Relaxed surfaces of AgGaZn3S5 (C2221)

Miller indices refer to the conventional cell with roughly a = 5.5 Å, b = 26.7 Å, c = 5.5 Å. A slab's termination, or an adsorbate's site, needn't be the most stable one. Unless it was free, the lattice is the bulk crystal's, which may come from another functional.

A (150) slab (6 Ag, 6 Ga, 30 S and 18 Zn atoms), relaxed in r2SCAN:
60
Lattice="5.4519 0 0 0 19.3094 0 0 0 24.2979" pbc="T T F"
S 0.251 1.314 6.518
S 5.354 16.208 7.189
S 5.422 4.911 7.299
S 5.41 8.668 7.411
S 0.059 12.45 7.446
Ag 0.946 18.449 7.409
Ga 1.042 2.962 7.647
Zn 1.061 6.802 7.947
Zn 1.084 14.422 7.925
Zn 1.076 10.542 7.992
Ag 4.418 0.951 8.658
Ga 4.171 16.399 9.081
S 2.821 18.261 9.148
S 2.704 2.905 9.163
Zn 4.076 4.8 9.218
Zn 4.162 12.457 9.315
S 2.934 14.443 9.26
S 2.799 6.735 9.394
Zn 4.16 8.668 9.365
S 2.78 10.547 9.489
S 0.123 0.876 11
S 0.055 16.489 10.966
Ga 1.456 18.29 11
Zn 1.419 2.795 11.148
S 0.023 4.703 11.128
Zn 1.393 6.61 11.285
S 0.087 8.538 11.299
Ag 1.376 14.369 11.257
Zn 1.436 10.495 11.438
S 5.391 12.292 11.353
Zn 4.161 0.777 12.86
S 2.665 18.29 12.945
S 2.813 2.734 12.999
Zn 4.119 4.662 13.013
Ag 4.102 16.213 13.041
Zn 4.145 8.477 13.15
S 2.749 6.569 13.17
S 2.849 10.396 13.298
Ga 4.182 12.291 13.298
S 2.781 14.092 13.331
S 0.054 0.725 14.809
Zn 1.434 2.604 14.932
S 0.073 4.537 14.904
S 0.208 16.138 15.038
Zn 1.437 18.124 14.983
Zn 1.35 6.472 15.08
S 5.43 8.366 15.135
S 0.095 12.32 15.15
Ga 1.445 14.183 15.217
Ag 1.692 10.321 15.64
Zn 3.802 0.73 16.306
Zn 3.787 4.47 16.351
Zn 3.81 16.159 16.373
Ga 3.768 8.31 16.65
S 2.684 2.604 16.887
Ag 3.672 12.132 16.889
S 2.784 18.131 16.852
S 2.696 6.361 16.998
S 2.628 14.373 17.109
S 2.977 9.958 17.78

A (150) slab (6 Ag, 6 Ga, 30 S and 18 Zn atoms), relaxed in r2SCAN:
60
Lattice="5.4519 0 0 0 19.3094 0 0 0 24.283" pbc="T T F"
S 3.194 18.349 6.811
S 2.542 7.074 7.108
S 2.65 2.756 7.208
S 2.715 10.77 7.38
S 2.663 14.53 7.353
Ag 3.717 5.017 7.549
Ga 3.822 0.942 7.74
Zn 3.745 8.8 7.836
Zn 3.807 16.398 7.829
Zn 3.778 12.646 7.98
Ag 1.653 18.297 8.779
S 0.17 1.045 9.047
Ga 1.398 3.029 9.114
Zn 1.478 6.846 9.099
S 0.123 4.884 9.198
Zn 1.397 10.604 9.263
Zn 1.422 14.47 9.311
S 0.017 8.715 9.353
S 0.025 16.383 9.379
S 0.083 12.555 9.452
S 2.692 2.97 11.005
Ag 4.115 0.909 11.067
Zn 4.147 4.855 11.087
S 2.783 6.755 11.106
S 2.892 14.431 11.201
S 2.742 18.121 11.152
Zn 4.14 8.669 11.289
S 2.723 10.57 11.259
Zn 4.131 12.428 11.338
Ga 4.163 16.329 11.271
Zn 1.405 2.863 12.945
S 5.449 4.721 13.023
Zn 1.414 6.622 12.994
Ga 1.437 18.271 13.012
S 0.166 0.86 13.082
S 0.016 16.479 13.131
S 0.057 8.536 13.177
Zn 1.421 10.436 13.196
Ag 1.389 14.382 13.216
S 5.418 12.321 13.278
S 2.809 2.736 14.831
S 2.743 6.576 14.93
S 2.751 18.217 14.904
Zn 4.148 0.821 14.972
Zn 4.123 4.687 15.02
S 2.849 10.407 15.085
Zn 4.204 8.445 15.184
Ga 4.124 12.262 15.169
S 2.896 14.245 15.236
Ag 4.379 16.303 15.504
Zn 1.052 2.644 16.303
Zn 1.019 6.491 16.447
Ga 1.096 14.348 16.543
Zn 1.081 18.202 16.454
Ag 0.991 10.274 16.734
S 5.389 0.761 16.929
S 5.441 4.52 16.903
S 5.376 12.534 17.075
S 5.268 8.217 17.175
S 0.468 16.251 17.472

A (101) slab (12 Ag, 12 Ga, 60 S and 36 Zn atoms), relaxed in r2SCAN:
120
Lattice="7.7951 0 0 0 26.7474 0 0 0 24.4013" pbc="T T F"
S 3.182 13.517 6.626
S 6.853 3.155 6.757
S 2.895 18.709 7.247
S 2.86 23.907 7.18
S 7.038 24.008 7.233
S 6.807 7.992 7.325
S 6.877 18.699 7.266
S 2.984 2.795 7.351
S 2.955 8.06 7.409
S 6.753 13.161 7.394
Ag 1.152 14.349 7.653
Ga 4.857 14.317 7.732
Ag 4.92 25.114 7.712
Zn 0.934 3.843 7.757
Zn 5.001 3.871 7.773
Zn 4.884 19.651 7.772
Zn 0.99 19.782 7.832
Ga 1.098 25.036 7.807
Zn 0.946 8.998 7.888
Zn 4.92 9.074 7.945
Ag 6.754 1.783 8.824
Ag 2.988 12.325 8.829
S 1.023 0.211 8.965
S 4.877 16.124 9.073
Ga 2.951 1.465 9.2
Zn 2.901 17.433 9.174
Zn 6.867 17.414 9.191
S 4.894 21.405 9.241
Zn 2.981 22.739 9.178
Zn 6.817 22.743 9.159
Zn 2.929 6.741 9.31
Zn 6.817 6.788 9.305
Ga 6.893 12.01 9.348
S 4.822 0.176 9.391
S 0.955 5.457 9.394
S 4.894 5.45 9.426
S 0.986 10.731 9.374
S 0.997 16.099 9.414
S 0.995 21.457 9.38
S 4.954 10.773 9.481
Ag 0.931 25.525 11.036
S 2.859 2.777 11.098
S 3.02 24.111 11.122
S 6.671 24.078 11.105
S 6.909 13.407 11.172
Ag 4.798 14.775 11.209
S 2.936 18.745 11.168
S 6.767 18.752 11.161
Zn 4.85 20.115 11.218
Ga 4.861 25.482 11.205
S 6.809 2.749 11.27
Zn 4.836 4.048 11.314
Zn 0.934 4.096 11.306
S 2.904 8.07 11.273
S 6.81 8.095 11.303
Zn 0.978 9.421 11.35
S 2.744 13.347 11.275
Ga 0.949 14.764 11.288
Zn 0.952 20.043 11.255
Zn 4.843 9.397 11.383
Zn 2.867 22.771 13.018
Ga 6.762 1.39 13.113
Zn 6.758 6.669 13.146
S 0.902 16.123 13.131
Zn 2.875 17.422 13.087
Zn 6.777 17.47 13.095
S 4.807 21.444 13.128
S 0.9 21.468 13.099
Zn 6.733 22.795 13.052
S 4.966 26.721 13.127
S 0.801 0.033 13.229
Ag 2.913 1.401 13.193
S 0.944 5.378 13.241
S 4.774 5.371 13.233
Zn 2.86 6.741 13.183
Ga 2.85 12.108 13.197
S 1.04 10.704 13.296
S 4.691 10.737 13.279
S 4.852 16.15 13.303
Ag 6.779 12.152 13.365
S 2.757 24.147 14.92
S 6.714 2.726 14.987
S 6.716 8.083 15.021
S 2.888 13.55 15.01
S 2.817 18.824 14.975
S 6.755 18.831 15.008
S 6.725 24.105 15.028
Zn 4.782 20.115 15.091
Zn 0.894 20.162 15.096
Ga 0.818 25.383 15.054
Zn 0.844 4.04 15.21
Zn 4.81 4.059 15.227
S 2.817 8.031 15.161
Zn 0.893 9.369 15.242
Zn 4.73 9.365 15.223
Ga 4.759 14.839 15.201
S 2.833 2.751 15.329
S 6.687 13.584 15.436
Ag 0.957 15.157 15.578
Ag 4.723 25.699 15.573
Zn 2.79 22.447 16.456
Zn 6.764 22.372 16.514
Zn 2.826 6.277 16.629
Zn 6.721 6.408 16.57
Ga 6.613 11.662 16.594
Zn 2.71 17.244 16.629
Zn 6.777 17.216 16.644
Ga 2.853 0.944 16.669
Ag 6.559 0.975 16.748
Ag 2.791 11.741 16.689
S 4.755 21.433 16.992
S 0.958 26.535 17.007
S 0.834 5.325 17.135
S 4.727 16.169 17.05
S 0.904 21.366 17.077
S 4.816 5.336 17.155
S 4.851 10.533 17.222
S 0.673 10.634 17.169
S 0.857 16.529 17.644
S 4.529 0.143 17.775

A (041) slab (6 Ag, 6 Ga, 30 S and 18 Zn atoms), relaxed in r2SCAN with the first 22 atoms held:
60
Lattice="5.5713 0 0 -2.7857 17.2554 0 0 0 26.8114" pbc="T T F"
S 1.32 2.982 11.16
Ag 2.786 4.989 11.425
S 1.212 6.92 11.609
Ag 2.786 8.851 11.793
S 1.32 10.858 12.058
Zn 2.786 12.676 12.192
S 1.416 14.559 12.469
Zn 2.786 16.455 12.628
S 4.156 1.056 12.926
Zn 0 2.928 13.106
S 4.251 4.844 13.444
Ga 0 6.713 13.536
S -1.212 8.643 13.722
Ga 0 10.572 13.908
S -1.32 12.441 14
Zn 0 14.358 14.338
S -1.416 16.23 14.518
Zn 2.786 0.83 14.816
S 1.416 2.727 14.976
Zn 2.786 4.61 15.252
S 1.32 6.427 15.386
Ag 2.786 8.434 15.651
S 0.814 3.323 7.087
Ag 2.69 2.104 7.712
S 1.334 7.347 7.819
Ag 2.407 5.071 7.89
S 1.383 11.117 8.188
Zn 2.438 9.152 8.543
S 1.328 14.874 8.585
Zn 2.448 12.936 8.894
S 4.293 1.346 9.245
Ga 0.092 3.274 9.204
S 4.343 5.142 9.444
Zn 2.533 16.568 9.35
Ga 0.039 7.052 9.612
S -1.254 8.969 9.789
Zn 0.037 10.89 10.055
S -1.366 12.789 10.322
Zn 0.052 14.641 10.526
S -1.31 16.539 10.8
Zn 2.793 1.231 11.038
S 1.207 10.44 15.835
Ag 3.057 12.145 16.221
S 1.353 14.177 16.231
Zn 2.765 16.044 16.428
S 4.222 0.681 16.661
Zn 0.035 2.601 16.917
S 4.209 4.455 17.121
Zn 0.038 6.372 17.405
S -1.215 8.302 17.647
Ga -0.336 13.928 17.669
Ga 0.125 10.197 17.897
Zn 2.438 0.511 18.057
S -1.444 15.767 18.338
S -1.239 12.066 18.362
Zn 2.443 4.26 18.541
S 1.335 2.296 18.821
Zn 2.448 8.111 18.91
S 1.42 6.113 19.236
S 1.58 10.052 19.52

A (051) slab (12 Ag, 12 Ga, 60 S and 36 Zn atoms), relaxed in r2SCAN with the first 40 atoms held:
120
Lattice="5.5713 0 0 0 38.1904 0 0 0 24.2343" pbc="T T F"
S 1.466 5.752 11.018
Ga 2.786 3.884 11.134
Zn 2.786 7.694 11.143
S 1.37 9.574 11.114
Ag 2.786 22.981 11.132
Zn 2.786 26.826 11.105
Zn 2.786 30.63 11.12
Ga 2.786 0.008 11.191
S 1.574 1.946 11.163
Zn 2.786 11.452 11.205
S 1.416 13.354 11.154
Zn 2.786 15.256 11.22
S 1.32 17.077 11.152
Ag 2.786 19.101 11.193
S 1.212 21.041 11.163
S 1.32 25.004 11.173
S 1.416 28.728 11.171
S 1.37 32.508 11.211
Zn 2.786 34.388 11.183
S 1.466 36.33 11.307
S 4.251 26.793 12.928
Ag 0 5.831 13.041
Zn 0 9.676 13.014
Zn 0 13.481 13.029
Ga 0 24.925 13.043
S 4.156 30.615 13.023
Ag 0 1.952 13.103
S 3.997 3.891 13.072
S 4.106 7.855 13.082
S 4.201 11.578 13.081
S 4.156 15.358 13.12
Zn 0 17.238 13.092
Ga 0 21.049 13.101
S 4.36 22.987 13.072
Zn 0 28.735 13.052
Zn 0 32.493 13.114
S 4.201 34.395 13.063
Zn 0 36.297 13.129
S 4.106 38.118 13.061
S 4.251 19.181 13.216
S 1.663 36.353 6.82
S 1.657 1.879 6.856
S 0.878 17.087 7.125
S 1.326 5.679 7.22
S 1.249 13.223 7.234
S 1.35 9.482 7.28
S 1.41 24.926 7.315
S 1.333 28.755 7.302
S 1.294 32.541 7.301
S 1.38 21.089 7.363
Ga 2.476 0.053 7.721
Ag 2.449 15.34 7.735
Ag 2.465 18.78 7.741
Zn 2.468 3.844 7.783
Zn 2.419 7.601 7.835
Zn 2.407 11.429 7.835
Zn 2.436 26.838 7.809
Zn 2.431 30.628 7.844
Zn 2.445 22.976 7.878
Ga 2.177 34.489 8.064
Ag 0.245 1.87 8.969
Ag 0.319 36.196 9.038
Zn 0.01 5.769 9.136
Ga 0.052 20.959 9.148
S 4.332 22.922 9.136
Zn 0.006 9.601 9.16
Zn 0.069 13.354 9.174
Ga 0.047 17.1 9.192
S 4.365 19.081 9.24
Zn 0.025 24.854 9.155
S 4.207 26.797 9.244
Zn 0.033 28.666 9.222
S 4.187 3.833 9.289
S 4.215 7.645 9.263
S 4.175 11.459 9.295
S 4.206 30.592 9.268
Zn 5.55 32.494 9.263
S 4.108 34.369 9.253
S 4.074 38.106 9.271
S 4.248 15.257 9.39
S 1.462 9.675 14.844
S 1.39 13.473 14.94
S 1.401 21.099 14.945
S 1.579 5.852 14.994
Ga 2.833 7.833 15.042
S 1.429 17.288 14.971
S 1.288 25.017 14.963
S 1.323 28.754 14.981
Zn 2.764 30.629 14.971
S 1.421 32.531 14.967
Zn 2.818 34.456 15.012
S 1.422 36.325 14.99
Zn 2.811 0.078 15.079
S 1.547 2.01 15.098
Ga 2.838 3.973 15.086
Zn 2.855 11.578 15.06
Zn 2.792 15.332 15.074
Zn 2.796 19.163 15.098
Ag 3.105 26.926 15.196
Ag 3.031 23.062 15.266
Ga 4.963 28.634 16.17
Zn 5.231 1.957 16.357
Zn 5.193 13.504 16.399
Zn 5.204 17.331 16.399
Zn 5.217 32.495 16.391
Zn 5.222 36.285 16.425
Ag 5.251 6.152 16.493
Ag 5.235 9.593 16.5
Zn 5.253 21.088 16.451
Ga 5.262 24.879 16.514
S 4.196 0.007 16.919
S 4.166 3.844 16.871
S 4.08 30.582 16.933
S 4.118 34.368 16.933
S 4.035 11.71 17.001
S 4.136 15.45 16.954
S 4.112 19.254 17.015
S 3.663 7.845 17.109
S 4.442 23.053 17.378
S 4.449 26.769 17.414
